Relaxed crystal structures

SnMo3SiN5 (R-3m), relaxed in r2SCAN+rVV10:
{"group": "R-3m", "cell": {"a": 2.905, "c": 93.284}, "sites": [["Sn", "6c", 0, 0, 0.0173], ["Mo", "6c", 0, 0, 0.3868], ["Mo", "6c", 0, 0, 0.4171], ["Mo", "6c", 0, 0, 0.4474], ["Si", "6c", 0, 0, 0.146], ["N", "6c", 0, 0, 0.0405], ["N", "6c", 0, 0, 0.1274], ["N", "6c", 0, 0, 0.1821], ["N", "6c", 0, 0, 0.2354], ["N", "6c", 0, 0, 0.2636]]}

SnMo3SiN5 (P-3), relaxed in r2SCAN+rVV10:
{"group": "P-3", "cell": {"a": 4.949, "c": 37.077}, "sites": [["Mo", "2d", "1/3", "2/3", 0], ["N", "6g", 0.341, 0, 0.0393], ["Mo", "6g", 0.6727, 0, 0.074], ["N", "6g", 0.3411, 0, 0.1087], ["Mo", "2d", "1/3", "2/3", 0.148], ["Mo", "2d", "1/3", "2/3", 0.852], ["N", "6g", 0.6598, 0, 0.1872], ["Mo", "6g", 0.3304, 0, 0.2219], ["N", "6g", 0.6658, -0.0002, 0.2558], ["Si", "6g", 0.6664, -0.0004, 0.3025], ["N", "2c", 0, 0, 0.3163], ["N", "2d", "1/3", "2/3", 0.3164], ["N", "2d", "1/3", "2/3", 0.6839], ["Sn", "2d", "1/3", "2/3", 0.5912], ["Sn", "2c", 0, 0, 0.4275], ["Sn", "2d", "1/3", "2/3", 0.5104]]}

Mo5N6 (P63/mcm), relaxed in r2SCAN+rVV10:
{"group": "P6_3/mcm", "cell": {"a": 4.888, "c": 11.015}, "sites": [["Mo", "4d", "1/3", "2/3", 0], ["Mo", "6g", 0.6729, 0, 0.25], ["N", "12k", 0.3376, 0, 0.132]]}

SnMo3SiN5 (P-3), relaxed in r2SCAN+rVV10:
{"group": "P-3", "cell": {"a": 4.917, "c": 37.251}, "sites": [["Mo", "2d", "1/3", "2/3", 0], ["N", "6g", 0.3338, 0, 0.0389], ["Mo", "2c", 0, 0, 0.0743], ["Mo", "2d", "1/3", "2/3", 0.0742], ["Mo", "2d", "1/3", "2/3", 0.9258], ["N", "6g", 0.3335, 0, 0.1096], ["Mo", "2d", "1/3", "2/3", 0.1484], ["Mo", "2d", "1/3", "2/3", 0.8516], ["N", "6g", 0.6671, 0, 0.1872], ["Mo", "2c", 0, 0, 0.2214], ["Mo", "2d", "1/3", "2/3", 0.2227], ["Mo", "2d", "1/3", "2/3", 0.7773], ["N", "6g", 0.6669, 0, 0.2562], ["Si", "6g", 0.6668, -0.0001, 0.3026], ["N", "6g", 0.3334, 0, 0.3166], ["Sn", "2d", "1/3", "2/3", 0.5916], ["Sn", "2c", 0, 0, 0.4293], ["Sn", "2d", "1/3", "2/3", 0.5104]]}

SnMo3SiN5 (P-62m), relaxed in r2SCAN+rVV10:
{"group": "P-62m", "cell": {"a": 5.012, "c": 10.481}, "sites": [["Sn", "2c", "1/3", "2/3", 0], ["Mo", "6i", 0.341, 0, 0.3671], ["Si", "2e", 0, 0, 0.1582], ["N", "1a", 0, 0, 0], ["N", "3g", 0.6757, 0, 0.5], ["N", "6i", 0.69, 0, 0.2419]]}

SnMo3SiN5 (P-31m), relaxed in r2SCAN+rVV10:
{"group": "P-31m", "cell": {"a": 4.953, "c": 34.605}, "sites": [["Mo", "2c", "1/3", "2/3", 0], ["N", "6k", 0.3346, 0, 0.0416], ["Mo", "2e", 0, 0, 0.0785], ["Mo", "4h", "1/3", "2/3", 0.0799], ["N", "6k", 0.3454, 0, 0.1172], ["Mo", "4h", "1/3", "2/3", 0.1665], ["Sn", "2e", 0, 0, 0.1652], ["N", "6k", 0.6565, 0, 0.2152], ["Mo", "2e", 0, 0, 0.2525], ["Mo", "4h", "1/3", "2/3", 0.2528], ["N", "6k", 0.6655, 0, 0.289], ["Si", "6k", 0.6666, 0, 0.339], ["N", "6k", 0.3332, 0, 0.3538], ["Sn", "4h", "1/3", "2/3", 0.458]]}

SnMo3SiN5 (P-1), relaxed in r2SCAN+rVV10:
{"group": "P-1", "cell": {"a": 4.959, "b": 4.965, "c": 34.753, "alpha": 88.6, "beta": 93.11, "gamma": 120.04}, "sites": [["N", "2i", 0.3499, 0.0014, 0.0419], ["N", "2i", 0.0165, 0.3347, 0.0419], ["N", "2i", 0.6832, 0.668, 0.0419], ["Si", "2i", 0.6889, 0.0016, 0.0564], ["Si", "2i", 0.0222, 0.6682, 0.0564], ["Si", "2i", 0.3556, 0.3349, 0.0564], ["N", "2i", 0.7086, 0.0027, 0.1064], ["N", "2i", 0.0419, 0.6693, 0.1064], ["N", "2i", 0.3752, 0.336, 0.1064], ["Mo", "2i", 0.0561, 0.0034, 0.1425], ["Mo", "2i", 0.3895, 0.6703, 0.1425], ["Mo", "2i", 0.7227, 0.3369, 0.1425], ["N", "2i", 0.7379, 0.0045, 0.1812], ["N", "2i", 0.0714, 0.6715, 0.1812], ["N", "2i", 0.4048, 0.338, 0.1812], ["Mo", "2i", 0.0887, 0.0043, 0.2246], ["Mo", "2i", 0.423, 0.6731, 0.2246], ["Mo", "2i", 0.7545, 0.3387, 0.2247], ["N", "2i", 0.4384, 0.0066, 0.2659], ["N", "2i", 0.1048, 0.3397, 0.2655], ["N", "2i", 0.7717, 0.673, 0.2659], ["Mo", "2i", 0.1214, 0.0118, 0.3057], ["Mo", "2i", 0.4497, 0.6705, 0.3056], ["Mo", "2i", 0.7911, 0.34, 0.3057], ["N", "2i", 0.4679, 0.0081, 0.3409], ["N", "2i", 0.1346, 0.3415, 0.3405], ["N", "2i", 0.8007, 0.6746, 0.3406], ["Sn", "2i", 0.4747, 0.0014, 0.403], ["Sn", "2i", 0.806, 0.6674, 0.4012], ["Sn", "2i", 1.1734, 0.8351, 0.5115]]}

SnMo3SiN5 (P-3), relaxed in r2SCAN+rVV10:
{"group": "P-3", "cell": {"a": 5.73, "c": 33.006}, "sites": [["N", "6g", 0.1667, 0.8333, 0.044], ["N", "2d", "2/3", "1/3", 0.0441], ["Si", "6g", 0.8334, 0.1667, 0.0593], ["Si", "2d", "1/3", "2/3", 0.0593], ["N", "6g", 0.8334, 0.1667, 0.1118], ["N", "2d", "1/3", "2/3", 0.1118], ["Mo", "2c", 0, 0, 0.1499], ["Mo", "6g", 0.5, 0.4999, 0.1498], ["N", "6g", 0.8334, 0.1669, 0.1906], ["N", "2d", "1/3", "2/3", 0.1904], ["Mo", "2c", 0, 0, 0.2361], ["Mo", "6g", 0.4994, 0.5004, 0.236], ["N", "6g", 0.1679, 0.8348, 0.2798], ["N", "2d", "2/3", "1/3", 0.2794], ["Mo", "2c", 0, 0, 0.3216], ["Mo", "6g", 0.4989, 0.4975, 0.3214], ["N", "6g", 0.1725, 0.8387, 0.359], ["N", "2d", "2/3", "1/3", 0.3587], ["Sn", "6g", 0.3183, 1.0081, 0.4195], ["Sn", "2d", "2/3", "1/3", 0.5092]]}

SnMo3SiN5 (P-3), no spin, relaxed in r2SCAN+rVV10:
{"group": "P-3", "cell": {"a": 5.787, "c": 32.634}, "sites": [["N", "6g", 0.1682, 0.8317, 0.0446], ["N", "2d", "2/3", "1/3", 0.0436], ["Si", "6g", 0.8335, 0.1665, 0.0582], ["Si", "2d", "1/3", "2/3", 0.0629], ["N", "6g", 0.8334, 0.1667, 0.1113], ["N", "2d", "1/3", "2/3", 0.1161], ["Mo", "2c", 0, 0, 0.1508], ["Mo", "6g", 0.5171, 0.4828, 0.1505], ["N", "6g", 0.1674, 0.8341, 0.1931], ["N", "2d", "2/3", "1/3", 0.1984], ["Mo", "2c", 0, 0, 0.2363], ["Mo", "6g", 0.4832, 0.514, 0.2362], ["N", "6g", 0.8361, 0.1679, 0.2769], ["N", "2d", "1/3", "2/3", 0.2822], ["Mo", "2c", 0, 0, 0.3224], ["Mo", "6g", 0.5115, 0.482, 0.3222], ["N", "6g", 0.1713, 0.8364, 0.3575], ["N", "2d", "2/3", "1/3", 0.3666], ["Sn", "6g", 0.3179, 0.0011, 0.4178], ["Sn", "2d", "2/3", "1/3", 0.5057]]}

SnMo3SiN5 (P-1), relaxed in r2SCAN+rVV10:
{"group": "P-1", "cell": {"a": 4.921, "b": 4.921, "c": 37.199, "alpha": 92.83, "beta": 87.28, "gamma": 120}, "sites": [["Mo", "2i", 0.3332, 0.6668, 0.0004], ["N", "2i", 0.325, 0.0106, 0.0387], ["N", "2i", -0.0096, 0.3432, 0.0387], ["N", "2i", 0.6579, 0.676, 0.0387], ["Mo", "2i", -0.0167, 0.0187, 0.0726], ["Mo", "2i", 0.3159, 0.6862, 0.0757], ["Mo", "2i", 0.6496, 0.3524, 0.0741], ["N", "2i", 0.3089, 0.029, 0.1096], ["N", "2i", -0.0259, 0.3616, 0.1096], ["N", "2i", 0.6416, 0.6942, 0.1096], ["Mo", "2i", -0.034, 0.0382, 0.1481], ["Mo", "2i", 0.6326, 0.3716, 0.1484], ["N", "2i", 0.6229, 0.0474, 0.1871], ["N", "2i", -0.0421, 0.7149, 0.1871], ["N", "2i", 0.2904, 0.3824, 0.1871], ["Mo", "2i", -0.0511, 0.0575, 0.2227], ["Mo", "2i", 0.2825, 0.7238, 0.2214], ["Mo", "2i", 0.6155, 0.3908, 0.2227], ["N", "2i", 0.6077, 0.0659, 0.2563], ["N", "2i", -0.0588, 0.7329, 0.2563], ["N", "2i", 0.2746, 0.3996, 0.2563], ["Si", "2i", 0.5965, 0.0775, 0.3028], ["Si", "2i", -0.0695, 0.7452, 0.3028], ["Si", "2i", 0.2643, 0.4117, 0.3028], ["N", "2i", 0.2604, 0.0818, 0.3168], ["N", "2i", -0.0727, 0.4151, 0.3167], ["N", "2i", 0.594, 0.7484, 0.317], ["Sn", "2i", 0.8411, 0.3862, 0.4077], ["Sn", "2i", 0.16, 0.0537, 0.4289], ["Sn", "2i", 0.3506, 0.6801, 0.5127]]}

SnMo3SiN5 (P2/m), relaxed in r2SCAN+rVV10:
{"group": "P2/m", "cell": {"a": 4.966, "b": 2.874, "c": 68.648, "beta": 90.26}, "sites": [["N", "2m", 0.3343, 0, 0.021], ["N", "2n", 0.8341, 0.5, 0.0213], ["Si", "2m", 0.6674, 0, 0.0285], ["Si", "2n", 0.1691, 0.5, 0.0284], ["N", "2m", 0.667, 0, 0.0538], ["N", "2n", 0.1728, 0.5, 0.0536], ["Mo", "2m", 0.0023, 0, 0.0714], ["Mo", "2n", 0.5076, 0.5, 0.0727], ["N", "2m", 0.6804, 0, 0.0904], ["N", "2n", 0.1656, 0.5, 0.0908], ["Mo", "2m", -0.0106, 0, 0.1108], ["N", "2m", 0.298, 0, 0.1318], ["N", "2n", 0.8143, 0.5, 0.1313], ["Mo", "2m", -0.0232, 0, 0.1509], ["Mo", "2n", 0.4724, 0.5, 0.1493], ["N", "2m", 0.3139, 0, 0.1697], ["N", "2n", 0.8095, 0.5, 0.1705], ["Mo", "2m", -0.0132, 0, 0.1918], ["Mo", "2n", 0.4728, 0.5, 0.1909], ["N", "2m", 0.6498, 0, 0.2123], ["N", "2n", 0.1455, 0.5, 0.2131], ["Mo", "2m", -0.0129, 0, 0.2335], ["Mo", "2n", 0.4826, 0.5, 0.2318], ["N", "2m", 0.6455, 0, 0.2515], ["N", "2n", 0.1614, 0.5, 0.251], ["Mo", "2n", 0.4702, 0.5, 0.2719], ["N", "2m", 0.2943, 0, 0.292], ["N", "2n", 0.7798, 0.5, 0.2924], ["Mo", "2m", -0.0474, 0, 0.3101], ["Mo", "2n", 0.458, 0.5, 0.3114], ["N", "2m", 0.2874, 0, 0.3292], ["N", "2n", 0.7933, 0.5, 0.329], ["Si", "2m", 0.2907, 0, 0.3543], ["Si", "2n", 0.7932, 0.5, 0.3542], ["N", "2m", 0.6262, 0, 0.3616], ["N", "2n", 0.1258, 0.5, 0.362], ["Sn", "2m", 0.2485, 0, 0.4334], ["Sn", "2m", 0.7469, 0, 0.4098], ["Sn", "2m", 0.2492, 0, 0.4874], ["Sn", "2m", 0.7488, 0, 0.4604]]}

SnMo3SiN5 (P-3), relaxed in r2SCAN+rVV10:
{"group": "P-3", "cell": {"a": 4.915, "c": 37.188}, "sites": [["Mo", "2d", "1/3", "2/3", 0.0004], ["N", "6g", 0.3339, 0.0007, 0.0387], ["Mo", "2c", 0, 0, 0.0726], ["Mo", "2d", "1/3", "2/3", 0.0756], ["Mo", "2d", "1/3", "2/3", 0.926], ["N", "6g", 0.3341, 0.0008, 0.1095], ["Mo", "2c", 0, 0, 0.148], ["Mo", "2d", "1/3", "2/3", 0.8517], ["N", "6g", 0.6658, -0.0009, 0.187], ["Mo", "2c", 0, 0, 0.2225], ["Mo", "2d", "1/3", "2/3", 0.2212], ["Mo", "2d", "1/3", "2/3", 0.7775], ["N", "6g", 0.6663, -0.0006, 0.2563], ["Si", "6g", 0.6665, -0.0007, 0.303], ["N", "2c", 0, 0, 0.3174], ["N", "2d", "1/3", "2/3", 0.3175], ["N", "2d", "1/3", "2/3", 0.6829], ["Sn", "2d", "1/3", "2/3", 0.592], ["Sn", "2c", 0, 0, 0.4286], ["Sn", "2d", "1/3", "2/3", 0.5105]]}

SnMo3SiN5 (P1), relaxed in r2SCAN+rVV10:
{"group": "P1", "cell": {"a": 4.921, "b": 4.921, "c": 37.206, "alpha": 92.78, "beta": 87.37, "gamma": 120}, "sites": [["Mo", "1a", 0.3333, 0.6667, 0], ["N", "1a", 0.3254, 0.0107, 0.0387], ["N", "1a", -0.0091, 0.3431, 0.0387], ["N", "1a", 0.6584, 0.6762, 0.0387], ["Mo", "1a", -0.0159, 0.0187, 0.0726], ["Mo", "1a", 0.3168, 0.6862, 0.0756], ["Mo", "1a", 0.6504, 0.3524, 0.0741], ["N", "1a", 0.3099, 0.0288, 0.1096], ["N", "1a", -0.0245, 0.3616, 0.1096], ["N", "1a", 0.6427, 0.6943, 0.1096], ["Mo", "1a", -0.0324, 0.0382, 0.1481], ["Mo", "1a", 0.6342, 0.3715, 0.1484], ["N", "1a", 0.625, 0.0474, 0.1871], ["N", "1a", -0.0401, 0.7149, 0.1871], ["N", "1a", 0.2924, 0.3823, 0.1871], ["Mo", "1a", -0.0487, 0.0574, 0.2226], ["Mo", "1a", 0.2849, 0.7237, 0.2214], ["Mo", "1a", 0.618, 0.3907, 0.2227], ["N", "1a", 0.6105, 0.0657, 0.2562], ["N", "1a", -0.056, 0.7327, 0.2562], ["N", "1a", 0.2773, 0.3995, 0.2562], ["Si", "1a", 0.5998, 0.0774, 0.3028], ["Si", "1a", -0.0662, 0.745, 0.3028], ["Si", "1a", 0.2676, 0.4115, 0.3028], ["N", "1a", 0.2639, 0.0816, 0.3168], ["N", "1a", -0.0693, 0.4149, 0.3166], ["N", "1a", 0.5974, 0.7482, 0.3169], ["Sn", "1a", 0.8413, 0.3826, 0.4077], ["Sn", "1a", 0.1602, 0.05, 0.4289], ["Sn", "1a", 0.352, 0.6763, 0.5127], ["Mo", "1a", 0.6666, 0.3334, 0], ["N", "1a", -0.3247, -0.0092, -0.0387], ["N", "1a", 0.0078, -0.3437, -0.0387], ["N", "1a", -0.6577, -0.6768, -0.0387], ["Mo", "1a", 0.0159, -0.0186, -0.0726], ["Mo", "1a", -0.3171, -0.6857, -0.0741], ["Mo", "1a", -0.6501, -0.3527, -0.0756], ["N", "1a", -0.3094, -0.0276, -0.1096], ["N", "1a", 0.0234, -0.362, -0.1096], ["N", "1a", -0.6422, -0.6948, -0.1096], ["Mo", "1a", 0.0324, -0.038, -0.1481], ["Mo", "1a", -0.3009, -0.7048, -0.1484], ["N", "1a", -0.6258, -0.0489, -0.1871], ["N", "1a", 0.0417, -0.714, -0.1871], ["N", "1a", -0.2932, -0.3814, -0.1871], ["Mo", "1a", 0.0487, -0.0573, -0.2226], ["Mo", "1a", -0.2846, -0.7239, -0.2227], ["Mo", "1a", -0.6182, -0.3902, -0.2214], ["N", "1a", -0.6107, -0.0659, -0.2562], ["N", "1a", 0.0563, -0.7325, -0.2562], ["N", "1a", -0.2775, -0.3992, -0.2562], ["Si", "1a", -0.6, -0.0775, -0.3028], ["Si", "1a", 0.0664, -0.7448, -0.3028], ["Si", "1a", -0.2677, -0.4112, -0.3028], ["N", "1a", -0.2638, -0.0813, -0.3168], ["N", "1a", 0.0691, -0.4148, -0.3166], ["N", "1a", -0.5973, -0.7482, -0.3169], ["Sn", "1a", -0.8389, -0.3897, -0.4077], ["Sn", "1a", -0.1578, -0.0571, -0.4289], ["Sn", "1a", -0.3496, -0.6838, -0.5126]]}

SnMo3SiN5 (P-1), relaxed in r2SCAN+rVV10:
{"group": "P-1", "cell": {"a": 2.881, "b": 4.948, "c": 33.031, "alpha": 91.39, "beta": 89.62, "gamma": 90.35}, "sites": [["Sn", "2i", 0.0043, 0.2538, 0.0269], ["Sn", "2i", -0.0172, 0.235, 0.912], ["Mo", "2i", 0.2749, 0.7002, 0.1805], ["Mo", "2i", 0.2665, 0.7154, 0.2646], ["Mo", "2i", 0.2598, 0.7268, 0.3504], ["Mo", "2i", 0.2404, 0.7729, 0.6498], ["Mo", "2i", 0.2349, 0.788, 0.7359], ["Mo", "2i", 0.2325, 0.7997, 0.8222], ["Si", "2i", 0.2549, 0.4066, 0.4408], ["Si", "2i", 0.2451, 0.0933, 0.5592], ["N", "2i", 0.2596, 0.0206, 0.1413], ["N", "2i", 0.2654, 0.0433, 0.2203], ["N", "2i", 0.2626, 0.3871, 0.3095], ["N", "2i", 0.2575, 0.399, 0.3883], ["N", "2i", 0.2549, 0.0749, 0.456], ["N", "2i", 0.2451, 0.4252, 0.544], ["N", "2i", 0.2424, 0.1006, 0.6117], ["N", "2i", 0.2366, 0.1135, 0.6902], ["N", "2i", 0.2291, 0.4618, 0.7787], ["N", "2i", 0.2173, 0.4645, 0.8578]]}

Mo5N6 (P6322), relaxed in r2SCAN+rVV10:
{"group": "P6_322", "cell": {"a": 4.874, "c": 11.06}, "sites": [["Mo", "2a", 0, 0, 0], ["Mo", "4f", "1/3", "2/3", 0.9955], ["Mo", "2b", 0, 0, 0.25], ["Mo", "2c", "1/3", "2/3", 0.25], ["N", "12i", 0.3335, 0.0008, 0.1196]]}
